Relaxed structures from a DFT study of interstitial H near the interface of amorphous SiO2 on amorphous InGaZnO4 (model 2)

They can include metastable forms and reference structures, such as a clean host or a free molecule. Learned potentials proposed many of the starting structures, and made any amorphous part.

A periodic cell (Ga20HIn20O150Si35Zn20, charge +1), relaxed in HSE06:
246
Lattice="11 0 0 0 11 0 0 0 26.7144" pbc="T T T"
In 8.337 5.697 0.012
O 3.544 9.091 0.138
In 10.99 9.083 0.084
Zn 9.018 1.187 0.2
O 6.95 1.429 0.156
O 7.219 3.916 0.529
Zn 10.743 3.54 0.577
O 6.723 6.872 0.735
Zn 5.862 0.09 0.883
O 6.822 9.446 0.905
O 9.74 10.605 1.012
Ga 2.546 10.557 1.108
Zn 2.685 7.6 1.216
O 9.788 7.936 1.384
O 9.536 2.445 1.743
Zn 2.396 2.578 1.707
O 3.982 6.281 1.699
O 4.235 0.068 1.791
O 1.477 9.204 1.819
O 1.05 4.101 1.975
O 9.066 5.378 2.024
O 1.646 0.89 2.174
Zn 10.733 6.594 2.315
In 8.499 9.295 2.284
Zn 10.57 0.788 2.426
In 7.914 3.452 2.562
In 5.746 6.668 2.583
O 3.496 3.345 3.044
O 1.51 6.856 2.951
In 2.861 5.283 3.163
O 6.638 2.08 3.45
O 7.459 7.67 3.452
Ga 4.562 10.288 3.452
O 6.79 5.093 3.642
Ga 1.658 8.62 3.635
O 8.915 10.86 3.586
In 0.135 3.639 3.747
O 3.559 8.769 3.725
Ga 8.515 6.035 3.757
O 6.354 10.221 3.776
Zn 4.815 2.396 4.033
O 0.128 1.68 4.233
Zn 1.902 0.862 4.289
O 9.21 4.084 4.301
O 4.455 6.237 4.412
O 10.076 6.747 4.402
O 3.857 0.627 4.521
Ga 7.355 0.695 4.463
O 0.947 10.03 4.632
O 1.541 4.668 5.092
Zn 6.889 8.698 5.104
Zn 10.104 0.121 5.155
Ga 5.774 5.143 5.313
Ga 3.728 7.685 5.445
O 1.814 7.803 5.548
O 8.631 1.353 5.745
O 4.616 3.651 5.67
O 5.051 8.96 5.975
Ga 2.771 3.651 6.143
In 0.272 6.379 6.079
O 8.29 9.556 6.14
O 6.175 0.943 6.202
O 2.263 1.872 6.244
In 9.092 3.282 6.244
O 6.636 6.663 6.16
O 7.143 4.161 6.396
Ga 1.125 9.5 6.478
In 4.355 10.973 6.484
O 0.007 10.972 6.925
O 9.603 5.282 7.027
O 3.946 6.65 7.032
Zn 6.061 2.724 7.134
Zn 7.857 0.314 7.291
Ga 7.789 5.759 7.304
O 2.719 9.906 7.309
Ga 0.862 1.5 7.432
O 10.894 8.33 7.44
Zn 5.544 7.695 7.507
O 10.679 2.908 7.56
Ga 9.071 8.806 7.59
O 2.747 4.093 7.92
O 1.054 6.109 8.171
O 8.268 7.325 8.312
Ga 2.943 5.937 8.365
O 4.484 0.634 8.527
O 7.653 1.951 8.484
Zn 10.961 4.537 8.586
O 8.364 10.031 8.82
Zn 3.383 2.439 8.858
O 5.288 3.188 8.937
O 7.219 5.21 9.046
O 5.418 8.733 9.044
O 1.694 1.456 9.085
Ga 0.649 7.819 9.24
In 3.58 9.751 9.223
O 2.555 7.769 9.571
In 5.981 1.376 9.829
Ga 8.692 2.68 9.848
O 4.129 5.758 9.824
Ga 8.709 6.178 9.821
Ga 5.664 4.727 9.901
O 10.008 1.458 10.143
O 9.518 4.376 10.11
O 0.437 9.556 10.063
Zn 9.755 10.533 10.1
O 10.313 7.061 10.248
In 7 8.948 10.332
Ga 0.705 1.965 10.525
O 3.71 2.529 10.938
O 1.053 3.772 10.885
Ga 3.649 7.088 11.144
O 3.396 10.562 11.106
O 6.134 10.742 11.095
O 7.483 2.217 11.201
O 7.836 7.109 11.165
H 3.445 1.681 11.336
O 8.656 9.713 11.593
Ga 2.71 3.911 11.707
O 5.91 4.771 11.724
In 1.493 10.054 11.756
Zn 10.573 4.661 11.924
O 5.256 7.914 11.871
O 0.992 1.106 12.112
O 3.007 5.652 12.256
In 9.612 7.934 12.263
O 2.652 8.221 12.316
In 7.467 0.367 12.53
Zn 6.919 3.426 12.684
O 10.741 6.298 12.843
In 6.648 6.434 12.776
In 4.282 9.634 12.8
Zn 1.414 7.03 13.237
O 0.274 9.046 13.317
O 6.164 1.917 13.544
O 2.606 3.39 13.457
O 10.32 3.45 13.614
O 8.068 4.747 13.575
O 8.121 7.579 13.831
O 2.422 10.446 13.824
O 8.915 0.646 13.861
In 0.92 2.102 13.912
O 5.648 10.537 14.046
In 3.455 5.063 14.299
O 5.252 6.224 14.401
Si 1.106 9.836 14.503
Si 9.16 4.083 14.598
Si 5.604 1.015 14.758
O 0.136 0.06 14.982
O 2.161 6.487 15.098
Si 9.493 10.941 15.154
O 4.134 1.477 15.252
O 8.308 2.995 15.448
Si 8.139 8.079 15.369
O 8.987 9.437 15.37
O 4.004 8.236 15.597
O 1.639 2.447 15.738
Si 5.276 7.235 15.704
O 9.863 4.987 15.767
O 6.567 8.161 15.789
O 1.403 8.889 15.766
O 6.588 1.108 16.049
Si 2.507 7.76 16.064
Si 3.159 2.383 16.152
O 3.882 3.953 16.157
O 9.168 0.744 16.504
Si 7.974 1.822 16.502
O 8.791 7.165 16.501
O 5.068 6.207 16.933
Si 9.394 5.802 17.092
Si 4.654 4.729 17.427
O 2.56 7.513 17.636
O 3.17 1.931 17.684
O 5.933 3.891 17.837
O 8.271 5.007 17.932
O 7.944 2.374 18.013
O 10.549 6.19 18.151
O 0.756 0.775 18.423
Si 7.399 3.794 18.523
O 3.648 4.823 18.653
Si 2.024 1.759 18.804
Si 2.581 7.915 19.204
O 1.411 3.178 19.262
O 9.873 9.776 19.265
O 2.998 9.449 19.457
Si 10.864 0.044 19.576
Si 10.856 6.551 19.71
O 1.133 7.527 19.771
O 2.898 1.07 19.982
O 3.652 7.037 20.01
O 7.345 3.831 20.126
Si 3.801 5.448 20.15
O 9.938 1.13 20.363
O 9.697 7.43 20.44
O 0.13 5.146 20.485
Si 2.566 10.591 20.531
Si 9.299 8.991 20.61
O 0.971 10.495 20.635
Si 1.262 3.994 20.651
O 5.258 5.237 20.728
O 2.654 4.741 21.026
O 7.711 9.053 20.973
Si 6.496 4.447 21.36
Si 9.41 0.589 21.804
O 0.986 2.878 21.785
O 9.831 9.978 21.842
O 7.792 0.538 21.919
O 3.205 10.455 21.977
O 7.373 5.485 22.196
Si 7.263 10.012 22.232
O 5.881 3.265 22.264
O 5.672 9.891 22.317
O 10.055 1.52 22.949
Si 4.416 10.614 23.007
Si 0.469 2.28 23.18
O 4.856 1.12 23.36
O 9.629 4.991 23.38
O 8.836 7.398 23.37
Si 8.267 5.878 23.477
Si 5.299 2.638 23.606
O 7.849 9.714 23.725
O 1.396 1.24 24.029
O 3.953 3.383 24.177
O 0.483 3.502 24.224
O 0.939 6.032 24.284
Si 8.882 8.652 24.391
O 3.93 9.929 24.375
Si 10.781 4.915 24.479
O 6.439 2.798 24.758
O 3.216 7.377 24.809
O 7.524 5.607 24.855
O 10.301 9.178 24.871
Si 2.054 6.405 25.392
Si 4.018 8.675 25.371
O 5.593 8.313 25.471
Si 1.211 1.296 25.648
Si 3.458 3.552 25.699
O 8.18 8.129 25.793
O 2.762 4.99 25.904
O 10.215 4.93 26.021
O 10.791 1.856 26.177
O 2.378 2.397 26.25
O 1.535 10.846 26.277
Si 6.337 2.88 26.371
Si 6.761 8.217 26.547
O 1.309 7.173 26.602
O 4.741 3.19 26.669

A periodic cell (Ga20HIn20O150Si35Zn20, charge -1), relaxed in HSE06:
246
Lattice="11 0 0 0 11 0 0 0 26.7144" pbc="T T T"
In 8.328 5.668 0.037
O 6.941 1.382 0.128
In 10.998 9.047 0.093
O 3.533 9.073 0.128
Zn 9.005 1.145 0.211
O 7.221 3.873 0.508
Zn 10.698 3.511 0.627
O 6.707 6.854 0.719
O 6.831 9.429 0.907
Zn 5.883 0.085 0.973
O 9.748 10.561 0.989
Ga 2.544 10.545 1.119
Zn 2.681 7.585 1.234
O 9.787 7.878 1.368
O 9.481 2.396 1.737
Zn 2.324 2.587 1.749
O 3.983 6.274 1.701
O 4.229 0.029 1.815
O 1.463 9.189 1.809
O 0.969 4.08 2.033
O 9.044 5.331 2.037
O 1.632 0.871 2.162
Zn 10.721 6.543 2.34
In 8.515 9.252 2.288
Zn 10.549 0.769 2.446
In 7.896 3.432 2.598
In 5.745 6.668 2.59
O 1.513 6.849 2.924
O 3.526 3.372 2.955
In 2.87 5.288 3.207
O 6.597 2.038 3.4
O 7.476 7.652 3.439
Ga 4.558 10.286 3.504
O 8.921 10.856 3.534
O 6.76 5.087 3.631
Ga 1.627 8.601 3.64
O 3.525 8.782 3.715
Ga 8.502 5.987 3.797
O 6.362 10.222 3.76
In 0.089 3.65 3.856
Zn 4.796 2.428 4.029
O 0.146 1.668 4.222
Zn 1.903 0.848 4.297
O 9.147 4.066 4.366
O 4.453 6.292 4.403
O 10.093 6.697 4.381
O 3.86 0.65 4.525
Ga 7.352 0.697 4.457
O 0.914 10.028 4.61
O 1.553 4.681 5.077
Zn 6.899 8.701 5.112
Zn 10.065 0.111 5.156
Ga 5.737 5.174 5.326
Ga 3.715 7.749 5.442
O 1.783 7.801 5.531
O 4.55 3.699 5.581
O 8.631 1.385 5.664
O 5.032 9.044 5.939
Ga 2.764 3.663 6.147
In 0.228 6.375 6.134
O 6.637 6.76 6.114
O 8.351 9.58 6.055
O 6.185 0.987 6.25
O 2.319 1.864 6.251
In 9.031 3.293 6.422
O 7.041 4.253 6.386
In 4.338 0.079 6.538
Ga 1.098 9.517 6.46
O 0.006 0.013 6.909
O 9.542 5.346 7.03
O 3.961 6.711 7.001
Zn 7.881 0.449 7.319
Zn 6.166 2.729 7.28
Ga 7.753 5.838 7.291
O 2.705 9.915 7.251
Ga 0.876 1.537 7.407
O 10.872 3.069 7.428
O 10.875 8.36 7.425
Zn 5.551 7.772 7.485
Ga 9.047 8.877 7.567
O 2.79 4.156 7.903
O 8.043 2.336 8.144
O 1.05 6.122 8.17
Ga 2.957 6.009 8.344
O 8.232 7.423 8.319
O 4.392 0.675 8.593
O 8.376 10.164 8.749
Zn 0.089 4.487 8.765
Zn 3.316 2.546 8.898
O 5.379 3.116 8.99
O 7.202 5.295 9.015
O 5.443 8.861 8.982
O 1.627 1.484 9.084
Ga 0.648 7.858 9.22
In 3.535 9.752 9.174
O 2.559 7.785 9.506
O 4.21 5.846 9.729
Ga 8.552 2.76 9.847
Ga 8.703 6.223 9.808
Ga 5.667 4.709 9.872
O 0.492 9.615 10.017
Zn 9.802 10.582 10.021
O 9.893 1.532 10.212
O 9.46 4.43 10.154
O 10.321 7.111 10.225
In 5.286 1.404 10.423
In 6.956 8.983 10.362
Ga 0.638 1.979 10.527
O 0.978 3.823 10.75
O 3.689 2.687 10.875
O 7.287 2.216 11.102
Ga 3.705 7.097 11.094
O 3.45 10.586 11.053
O 7.894 7.175 11.181
O 6.083 10.696 11.321
O 8.692 9.765 11.501
Ga 2.643 3.912 11.661
O 6.005 4.846 11.654
O 5.312 7.943 11.736
In 1.541 10.108 11.746
Zn 10.523 4.669 11.942
O 0.892 1.108 12.104
O 3.027 5.673 12.162
In 9.664 7.974 12.26
O 2.693 8.242 12.253
In 7.69 0.498 12.375
In 4.362 9.637 12.729
O 10.795 6.319 12.823
In 6.701 6.476 12.768
Zn 6.57 3.475 12.886
Zn 1.558 6.889 13.158
O 0.244 9.116 13.243
O 2.301 3.55 13.407
O 6.228 1.696 13.495
O 10.204 3.431 13.583
O 7.967 4.764 13.619
O 2.413 10.435 13.79
O 9.004 0.627 13.865
In 0.861 2.127 13.899
O 8.156 7.655 13.854
H 5.147 3.974 13.979
In 3.706 4.971 14.175
O 5.464 10.393 14.25
O 5.276 6.601 14.297
Si 1.107 9.803 14.464
Si 9.069 4.063 14.586
Si 5.576 0.908 14.768
O 2.377 6.442 15.008
O 0.179 0.012 15.056
O 4.162 1.578 15.211
Si 9.542 10.944 15.185
O 8.202 2.978 15.429
Si 8.167 8.11 15.406
O 9.02 9.46 15.461
O 1.61 2.359 15.735
Si 5.302 7.361 15.72
O 1.385 8.767 15.665
O 9.819 4.91 15.777
O 4.019 8.342 15.804
O 6.637 8.212 15.941
Si 2.539 7.701 16.025
O 6.571 1.041 16.061
Si 3.13 2.382 16.143
O 3.737 3.96 16.243
O 9.184 0.793 16.504
Si 7.93 1.801 16.491
O 8.859 7.151 16.486
O 5.079 6.178 16.83
Si 9.374 5.763 17.08
Si 4.61 4.745 17.391
O 2.448 7.413 17.61
O 3.159 1.85 17.662
O 5.882 3.882 17.802
O 8.219 5.014 17.926
O 7.899 2.371 18.004
O 10.525 6.108 18.166
O 0.742 0.749 18.431
Si 7.339 3.794 18.49
O 3.678 4.864 18.681
Si 2.028 1.721 18.787
Si 2.522 7.876 19.151
O 1.437 3.149 19.264
O 9.868 9.741 19.271
O 2.922 9.424 19.378
Si 10.854 0.017 19.577
Si 10.831 6.5 19.709
O 1.094 7.493 19.779
O 2.89 1.03 19.978
O 3.612 7.063 20.011
O 7.27 3.837 20.099
Si 3.794 5.479 20.168
O 9.921 1.099 20.361
O 9.673 7.388 20.44
O 0.121 5.102 20.498
Si 2.55 10.544 20.496
Si 1.274 3.966 20.649
Si 9.294 8.954 20.61
O 0.955 10.475 20.648
O 5.235 5.302 20.807
O 2.649 4.741 21.03
O 7.706 9.026 20.978
Si 6.467 4.446 21.361
Si 9.408 0.559 21.805
O 1.002 2.847 21.785
O 9.823 9.945 21.843
O 7.79 0.512 21.925
O 3.222 10.366 21.925
O 7.391 5.437 22.204
Si 7.269 9.984 22.241
O 5.848 3.252 22.25
O 5.682 9.856 22.333
O 10.059 1.495 22.942
Si 4.402 10.575 22.983
Si 0.475 2.255 23.18
O 4.817 1.096 23.305
O 9.641 4.974 23.392
O 8.824 7.373 23.366
Si 8.273 5.847 23.487
Si 5.274 2.607 23.59
O 7.866 9.695 23.729
O 1.391 1.213 24.034
O 3.934 3.347 24.174
O 0.483 3.476 24.22
O 0.95 5.999 24.293
Si 8.888 8.621 24.396
O 3.908 9.903 24.354
Si 10.788 4.887 24.499
O 6.423 2.748 24.734
O 3.229 7.353 24.801
O 7.531 5.579 24.864
O 10.316 9.126 24.866
Si 2.069 6.382 25.396
Si 4.014 8.661 25.369
O 5.595 8.32 25.463
Si 1.203 1.28 25.66
Si 3.455 3.521 25.705
O 8.174 8.111 25.789
O 2.78 4.97 25.904
O 10.214 4.9 26.033
O 10.78 1.838 26.18
O 2.361 2.386 26.249
O 1.542 10.831 26.274
Si 6.338 2.838 26.355
Si 6.758 8.208 26.548
O 1.323 7.154 26.595
O 4.746 3.152 26.65

A periodic cell (Ga20HIn20O150Si35Zn20, net moment 1 μB), relaxed in HSE06:
246
Lattice="11 0 0 0 11 0 0 0 26.7144" pbc="T T T"
O 6.935 1.409 0.1
In 8.331 5.719 0.064
O 3.515 9.05 0.13
In 10.984 9.023 0.06
Zn 8.995 1.13 0.2
O 7.215 3.902 0.512
Zn 10.681 3.506 0.625
O 6.687 6.879 0.723
Zn 5.861 0.116 0.928
O 6.797 9.449 0.896
O 9.735 10.53 0.959
Ga 2.529 10.52 1.102
Zn 2.668 7.558 1.232
O 9.757 7.819 1.308
O 9.476 2.371 1.742
Zn 2.321 2.566 1.728
O 3.964 6.242 1.708
O 4.216 0.025 1.789
O 1.447 9.17 1.809
O 0.963 4.054 2.033
O 1.615 0.849 2.15
O 9.03 5.314 2.058
In 8.501 9.209 2.239
Zn 10.708 6.525 2.333
Zn 10.544 0.735 2.419
In 7.886 3.425 2.574
In 5.726 6.64 2.592
O 1.497 6.821 2.929
O 3.511 3.333 2.963
In 2.856 5.252 3.206
O 6.6 2.007 3.37
O 7.461 7.626 3.429
Ga 4.552 10.264 3.465
O 8.937 10.801 3.497
O 6.75 5.058 3.649
Ga 1.641 8.576 3.631
O 3.537 8.755 3.713
In 0.085 3.597 3.848
Ga 8.485 5.971 3.804
O 6.349 10.191 3.758
Zn 4.801 2.391 4.014
Zn 1.903 0.804 4.247
O 0.144 1.617 4.242
Ga 7.385 0.646 4.359
O 9.142 4.037 4.368
O 4.446 6.252 4.425
O 10.073 6.686 4.387
O 3.851 0.617 4.504
O 0.908 9.99 4.624
Zn 10.078 0.05 5.141
O 1.559 4.631 5.092
Zn 6.872 8.662 5.085
Ga 5.736 5.131 5.337
Ga 3.727 7.701 5.463
O 1.809 7.763 5.521
O 8.604 1.304 5.626
O 4.568 3.644 5.585
O 5.041 8.99 5.964
O 8.354 9.508 6.009
Ga 2.785 3.603 6.144
In 0.276 6.328 6.064
O 6.653 6.696 6.148
O 6.149 0.946 6.313
O 2.354 1.794 6.291
In 8.995 3.221 6.357
O 7.032 4.194 6.435
In 4.292 0.05 6.521
Ga 1.107 9.464 6.459
O 10.993 10.949 6.956
O 9.549 5.311 7.085
O 3.981 6.66 7.051
Zn 7.846 0.367 7.249
Zn 6.151 2.662 7.319
O 10.849 3.008 7.335
Ga 7.731 5.756 7.341
O 2.712 9.823 7.257
Ga 0.872 1.496 7.383
O 10.891 8.281 7.409
Zn 5.564 7.741 7.495
Ga 9.069 8.767 7.476
O 2.848 4.069 7.915
O 8.094 2.266 8.139
O 1.103 6.075 8.152
Ga 3.01 5.899 8.383
O 8.21 7.392 8.354
Zn 10.921 4.543 8.512
O 4.306 0.601 8.605
O 8.471 10.113 8.665
Zn 3.306 2.449 8.902
O 1.531 1.494 9.111
O 5.466 2.99 9.092
O 7.236 5.203 9.112
O 5.459 8.752 9.061
Ga 0.723 7.757 9.188
In 3.537 9.646 9.18
O 2.631 7.659 9.575
Zn 10.091 10.511 9.673
Ga 8.598 2.798 9.788
Ga 8.742 6.203 9.817
O 4.17 5.666 9.867
O 0.758 9.581 9.887
Ga 5.687 4.597 9.967
O 9.579 4.406 10.111
O 10.368 7.088 10.226
In 7.17 9.007 10.168
O 9.838 1.433 10.339
In 5.246 1.218 10.423
Ga 0.618 1.994 10.585
O 3.696 2.56 10.878
O 1.069 3.728 11.057
O 3.636 10.533 11.105
O 7.46 2.341 11.21
Ga 3.688 7.035 11.159
O 7.884 7.17 11.16
O 6.471 10.747 11.177
O 9.045 9.679 11.287
Ga 2.815 3.877 11.698
In 1.628 10.105 11.717
O 5.908 4.768 11.804
In 8.294 0.513 11.897
Zn 10.598 4.688 11.931
O 5.245 7.843 11.944
O 0.894 1.052 12.128
In 9.683 7.926 12.232
O 2.953 5.653 12.29
O 2.679 8.253 12.292
Zn 6.984 3.446 12.728
In 6.685 6.465 12.753
In 4.367 9.565 12.85
O 10.765 6.301 12.88
Zn 1.444 7.054 13.209
O 0.302 9.063 13.271
H 4.673 2.595 13.441
O 2.916 3.307 13.484
O 8.159 4.771 13.548
O 10.398 3.444 13.646
O 5.583 2.313 13.692
O 8.724 0.677 13.839
O 8.15 7.622 13.806
O 2.404 10.517 13.798
In 1.059 2.119 13.87
O 5.496 10.666 14.11
In 3.5 5.122 14.295
O 5.307 6.237 14.444
Si 1.083 9.885 14.454
Si 9.238 4.115 14.59
Si 5.424 1.066 14.84
O 0.078 0.105 14.902
O 2.184 6.535 15.101
Si 9.434 10.992 15.081
Si 8.159 8.117 15.342
O 8.304 3.062 15.405
O 9.008 9.473 15.351
O 3.985 1.429 15.472
O 4.027 8.279 15.58
O 1.575 2.607 15.736
Si 5.3 7.274 15.716
O 1.416 8.959 15.732
O 9.901 5.006 15.792
O 6.591 8.205 15.786
O 6.536 1.272 15.985
Si 2.517 7.827 16.043
Si 3.066 2.495 16.237
O 3.856 4.021 16.199
O 9.106 0.788 16.44
Si 7.95 1.901 16.457
O 8.811 7.197 16.476
O 5.064 6.281 16.974
Si 9.397 5.838 17.09
Si 4.63 4.803 17.456
O 2.562 7.601 17.624
O 3.051 2.095 17.776
O 5.904 3.95 17.857
O 8.253 5.058 17.924
O 7.926 2.436 17.977
O 10.532 6.22 18.174
O 0.674 0.869 18.454
Si 7.378 3.847 18.517
O 3.62 4.894 18.682
Si 1.919 1.859 18.88
Si 2.561 7.986 19.194
O 1.299 3.271 19.336
O 9.799 9.849 19.262
O 2.966 9.525 19.455
Si 10.795 0.104 19.594
Si 10.83 6.622 19.722
O 1.106 7.601 19.75
O 2.801 1.146 20.037
O 3.618 7.107 20.023
O 7.314 3.871 20.12
Si 3.77 5.518 20.178
O 9.882 1.188 20.397
O 9.661 7.5 20.427
Si 2.507 10.643 20.544
O 0.095 5.253 20.558
Si 9.244 9.051 20.605
O 0.911 10.521 20.626
Si 1.209 4.087 20.726
O 5.231 5.294 20.752
O 7.659 9.101 20.966
O 2.623 4.814 21.059
Si 6.456 4.462 21.365
Si 9.354 0.632 21.833
O 0.937 2.959 21.846
O 9.782 10.024 21.842
O 7.736 0.573 21.94
O 3.158 10.481 21.981
O 5.818 3.262 22.229
O 7.344 5.46 22.232
Si 7.214 10.04 22.243
O 5.625 9.9 22.321
O 10.008 1.554 22.976
Si 4.369 10.621 23.017
Si 0.427 2.306 23.222
O 4.825 1.123 23.364
O 9.608 5.002 23.416
O 8.775 7.405 23.352
Si 8.239 5.878 23.508
Si 5.268 2.645 23.597
O 7.825 9.732 23.718
O 1.36 1.244 24.029
O 3.922 3.383 24.168
O 0.441 3.499 24.288
O 0.921 6.018 24.286
Si 8.849 8.653 24.382
O 3.881 9.921 24.371
Si 10.753 4.92 24.526
O 6.427 2.818 24.723
O 3.205 7.359 24.777
O 10.287 9.143 24.838
O 7.515 5.623 24.894
Si 2.051 6.39 25.381
O 5.569 8.319 25.446
Si 3.989 8.66 25.363
Si 1.197 1.282 25.66
Si 3.443 3.538 25.702
O 8.143 8.156 25.781
O 2.755 4.981 25.9
O 10.199 4.936 26.065
O 10.777 1.828 26.197
O 2.361 2.387 26.244
Si 6.337 2.876 26.345
O 1.54 10.825 26.254
Si 6.725 8.225 26.538
O 4.74 3.173 26.641
O 1.31 7.165 26.583

A periodic cell (Ga20In20O150Si35Zn20), relaxed in r2SCAN:
245
Lattice="11 0 0 0 11 0 0 0 26.7144" pbc="T T T"
O 3.464 9.106 0.044
In 10.983 9.055 0.036
In 8.388 5.84 0.085
Zn 9.018 1.185 0.228
O 6.981 1.487 0.171
Zn 10.71 3.547 0.619
O 7.223 3.997 0.552
O 6.641 6.942 0.699
O 6.782 9.514 0.881
Zn 5.886 0.204 0.976
O 9.737 10.565 0.977
Ga 2.532 10.538 1.086
Zn 2.664 7.595 1.196
O 9.716 7.821 1.252
Zn 2.348 2.569 1.728
O 3.946 6.281 1.68
O 4.221 0.037 1.782
O 9.533 2.423 1.783
O 1.45 9.181 1.799
O 1.014 4.087 2.014
O 1.624 0.863 2.148
O 9.074 5.36 2.072
In 8.479 9.256 2.236
Zn 10.707 6.592 2.331
Zn 10.56 0.746 2.443
In 7.895 3.465 2.576
In 5.716 6.688 2.58
O 3.543 3.352 2.947
O 1.483 6.852 2.937
In 2.844 5.271 3.18
O 6.611 2.029 3.37
O 7.47 7.672 3.432
Ga 4.572 10.284 3.465
O 8.957 10.824 3.535
O 6.758 5.099 3.638
Ga 1.65 8.608 3.629
O 3.553 8.772 3.693
O 6.378 10.218 3.74
In 0.079 3.63 3.811
Ga 8.494 6.015 3.817
Zn 4.822 2.426 4.017
O 0.176 1.654 4.244
Zn 1.932 0.847 4.256
Ga 7.376 0.685 4.417
O 9.149 4.092 4.374
O 4.455 6.284 4.41
O 10.07 6.773 4.393
O 3.873 0.652 4.489
O 0.938 10.034 4.617
O 1.569 4.666 5.067
Zn 6.907 8.714 5.103
Zn 10.108 0.11 5.152
Ga 5.745 5.173 5.331
Ga 3.747 7.743 5.452
O 1.827 7.807 5.53
O 8.639 1.346 5.641
O 4.578 3.676 5.585
O 5.051 9.047 5.947
Ga 2.785 3.644 6.145
In 0.28 6.383 6.066
O 6.69 6.76 6.12
O 8.314 9.597 6.117
O 6.188 0.994 6.254
O 2.399 1.819 6.296
In 9.012 3.258 6.367
O 7.048 4.255 6.418
In 4.305 0.122 6.528
Ga 1.119 9.513 6.467
O 0.019 0.005 6.939
O 9.578 5.338 7.046
O 4.016 6.704 7.034
Zn 7.879 0.411 7.302
Zn 6.171 2.71 7.28
O 10.902 3.054 7.285
Ga 7.779 5.83 7.324
O 2.722 9.892 7.273
Ga 0.907 1.533 7.411
O 10.891 8.338 7.406
Zn 5.613 7.786 7.469
Ga 9.081 8.867 7.583
O 2.828 4.148 7.902
O 8.093 2.305 8.139
O 1.075 6.109 8.134
Ga 3 5.983 8.37
O 8.274 7.412 8.371
Zn 10.902 4.567 8.48
O 4.436 0.617 8.614
O 8.441 10.159 8.805
Zn 3.38 2.571 8.925
O 5.404 3.101 9.002
O 5.524 8.792 9.019
O 1.653 1.607 9.096
O 7.327 5.218 9.069
Ga 0.691 7.809 9.192
In 3.603 9.66 9.168
O 2.601 7.694 9.532
Ga 8.643 2.734 9.835
O 4.205 5.729 9.817
Ga 5.742 4.683 9.889
Ga 8.789 6.209 9.854
O 0.578 9.569 9.966
Zn 9.932 10.605 10.024
O 9.669 4.393 10.133
O 10.004 1.552 10.244
O 10.401 7.086 10.275
In 7.106 9.005 10.314
In 5.386 1.312 10.394
Ga 0.781 1.901 10.644
O 3.703 2.464 10.899
O 7.353 2.152 11.058
O 3.52 10.454 11.067
Ga 3.683 6.948 11.18
O 7.955 7.192 11.204
O 6.185 10.621 11.392
O 8.837 9.804 11.551
O 1.165 3.395 11.724
O 6.108 4.822 11.658
O 5.295 7.806 11.822
In 1.624 9.89 11.753
Zn 10.655 4.669 11.969
O 0.811 0.765 12.084
Ga 3.056 3.65 12.073
O 2.888 5.539 12.32
In 9.695 7.996 12.316
O 2.697 8.103 12.306
In 7.825 0.534 12.395
In 4.484 9.584 12.742
In 6.75 6.472 12.79
O 10.724 6.293 12.915
Zn 6.297 3.44 12.982
Zn 1.451 6.936 13.258
O 4.326 3.571 13.446
O 0.35 9.022 13.422
O 6.407 1.63 13.611
O 10.003 3.512 13.587
In 0.39 1.966 13.685
O 9.31 0.751 13.831
O 7.711 4.796 13.82
O 2.578 10.337 13.812
O 8.176 7.687 13.895
In 3.727 5.295 14.312
O 5.595 10.297 14.3
O 5.362 6.594 14.436
Si 1.262 9.823 14.546
O 2.02 2.853 14.589
Si 8.914 4.112 14.658
Si 5.697 0.804 14.843
O 0.336 0.087 15.098
O 2.296 6.563 15.133
Si 9.677 10.998 15.209
O 4.281 1.45 15.316
Si 8.234 8.16 15.441
O 9.051 9.549 15.404
O 8.135 2.969 15.503
Si 3.144 2.512 15.69
O 9.75 4.929 15.814
Si 5.392 7.373 15.871
O 1.493 8.933 15.871
O 6.723 8.233 16.046
O 4.09 8.325 15.954
O 3.886 3.994 16.133
O 6.679 0.912 16.157
Si 2.572 7.784 16.189
O 9.299 0.861 16.505
O 8.991 7.245 16.522
Si 7.976 1.785 16.571
O 5.177 6.159 16.948
O 2.406 2.04 17.041
Si 9.366 5.805 17.127
Si 4.661 4.699 17.415
O 2.459 7.401 17.739
O 5.888 3.8 17.892
O 8.153 5.08 17.928
O 7.981 2.386 18.069
O 10.522 6.075 18.229
O 0.474 0.747 18.287
Si 1.757 1.754 18.466
Si 7.376 3.802 18.545
O 3.62 4.797 18.621
O 1.258 3.125 19.172
Si 2.51 7.842 19.295
O 9.832 9.695 19.29
O 2.868 1.015 19.403
Si 10.752 0.029 19.547
O 2.971 9.37 19.514
Si 10.806 6.476 19.782
O 1.054 7.496 19.88
Si 3.757 5.351 20.145
O 3.566 6.944 20.104
O 7.367 3.847 20.155
Si 2.569 10.714 20.33
O 9.818 1.091 20.351
O 9.622 7.35 20.484
Si 1.204 3.875 20.609
O 0.099 5.071 20.558
Si 9.255 8.925 20.642
O 0.976 10.638 20.552
O 5.217 5.149 20.728
O 2.627 4.565 20.977
O 7.663 9.009 20.985
Si 6.468 4.399 21.387
O 0.954 2.727 21.721
Si 9.345 0.546 21.808
O 9.814 9.941 21.843
O 3.277 10.887 21.757
O 7.724 0.503 21.902
Si 7.176 9.986 22.216
O 5.867 3.175 22.255
O 7.28 5.449 22.276
O 5.582 9.871 22.256
Si 4.353 10.667 22.931
O 9.998 1.475 22.952
Si 0.431 2.219 23.156
O 9.582 4.986 23.389
O 8.774 7.399 23.355
O 4.932 1.056 23.52
Si 8.221 5.873 23.521
Si 5.322 2.613 23.65
O 7.775 9.712 23.703
O 1.357 1.199 24.027
O 3.953 3.35 24.182
O 0.455 3.48 24.15
O 3.714 9.831 24.152
O 0.918 6 24.268
Si 8.827 8.663 24.369
Si 10.754 4.884 24.472
O 6.475 2.87 24.771
O 3.218 7.312 24.79
O 10.264 9.176 24.819
O 7.53 5.645 24.933
Si 3.942 8.689 25.276
Si 2.036 6.366 25.381
O 5.545 8.447 25.398
Si 1.178 1.282 25.651
Si 3.452 3.52 25.71
O 8.116 8.185 25.776
O 2.726 4.948 25.907
O 10.211 4.904 26.023
O 10.766 1.874 26.177
O 2.372 2.356 26.241
O 1.48 10.823 26.267
Si 6.365 2.947 26.391
Si 6.683 8.294 26.514
O 1.29 7.16 26.577
O 4.749 3.191 26.671
